Relaxed structures: F-43m NbFeSb(110) on F-43m InP(110)

1 cell of NbFeSb(110) on 1 of InP(110), with [1-10] along [1-10]; the film is strained by −0.4% and −0.4% in the plane and +0.4% along its normal. The learned potential PET-MAD placed the film on the substrate, for up to three pairs of terminations. DFT then relaxed up to 6 Å on each side of the interface, with the rest of the substrate held and the rest of the film rigid, and the same atoms of each slab alone.

The interface (11 Fe, 11 In, 11 Nb, 11 P and 11 Sb atoms), relaxed in r2SCAN+rVV10:
55
Lattice="4.162 0 0 0 5.886 0 0 0 57.6" pbc="T T F"
P 2.079 4.235 6.637
In 4.16 5.468 7.298
In 2.084 2.93 8.857
P 0.002 1.466 8.957
P 2.082 4.383 10.991
In 0.002 5.865 11.051
P 0 1.472 13.097
In 2.081 2.943 13.097
In 0 0 15.178
P 2.081 4.415 15.178
P 0 1.472 17.259
In 2.081 2.943 17.259
In 0 0 19.34
P 2.081 4.415 19.34
P 0 1.472 21.421
In 2.081 2.943 21.421
In 0.001 5.84 23.45
P 2.082 4.375 23.55
P 0.001 1.5 25.476
In 2.082 2.982 25.736
In 0.002 0.001 27.422
P 2.083 4.199 27.99
Sb 0.001 1.567 29.833
Nb 0.002 4.48 29.8
Fe 2.082 3.093 29.899
Fe 0.002 0.076 31.911
Nb 2.083 1.554 31.914
Sb 2.083 4.508 31.949
Sb 0.002 1.542 34.017
Fe 2.083 3.021 34.026
Nb 0.002 4.488 34.028
Fe 0.001 0.074 36.116
Nb 2.083 1.544 36.115
Sb 2.083 4.485 36.117
Sb 0.002 1.542 38.215
Fe 2.083 3.018 38.214
Nb 0.002 4.487 38.214
Fe 0.001 0.074 40.313
Nb 2.083 1.544 40.312
Sb 2.083 4.485 40.313
Sb 0.002 1.542 42.411
Fe 2.083 3.018 42.411
Nb 0.002 4.487 42.41
Fe 0.001 0.074 44.509
Nb 2.083 1.544 44.508
Sb 2.083 4.485 44.51
Sb 0 1.529 46.637
Fe 2.082 3.006 46.571
Nb 0.003 4.475 46.577
Sb 2.082 4.486 48.643
Fe 0.001 0.022 48.714
Nb 2.082 1.542 48.778
Fe 2.083 3.017 50.625
Nb 0.001 4.438 50.685
Sb 4.161 1.464 50.984

The strained slab of F-43m NbFeSb(110) alone (11 Fe, 11 Nb and 11 Sb atoms), relaxed in r2SCAN+rVV10:
33
Lattice="4.162 0 0 0 5.886 0 0 0 34.56" pbc="T T F"
Sb 0.003 1.459 6.612
Nb 0.003 4.475 6.932
Fe 2.084 3.043 6.953
Nb 2.084 1.603 8.816
Fe 0.003 0.05 8.853
Sb 2.084 4.53 8.954
Sb 0.003 1.541 10.963
Fe 2.084 3.031 11.003
Nb 0.003 4.486 11.011
Fe 0.003 0.084 13.085
Nb 2.085 1.553 13.084
Sb 2.084 4.494 13.085
Sb 0.003 1.551 15.184
Fe 2.084 3.027 15.183
Nb 0.004 4.496 15.182
Fe 0.003 0.084 17.281
Nb 2.085 1.553 17.28
Sb 2.084 4.494 17.282
Sb 0.003 1.551 19.38
Fe 2.084 3.027 19.379
Nb 0.004 4.496 19.378
Fe 0.003 0.084 21.477
Nb 2.085 1.553 21.477
Sb 2.084 4.494 21.478
Fe 2.083 3.015 23.54
Nb 0.005 4.485 23.546
Sb 0.002 1.538 23.606
Sb 2.083 4.495 25.611
Fe 0.002 0.032 25.683
Nb 2.083 1.551 25.747
Fe 2.084 3.026 27.593
Nb 0.002 4.447 27.654
Sb 0 1.474 27.953
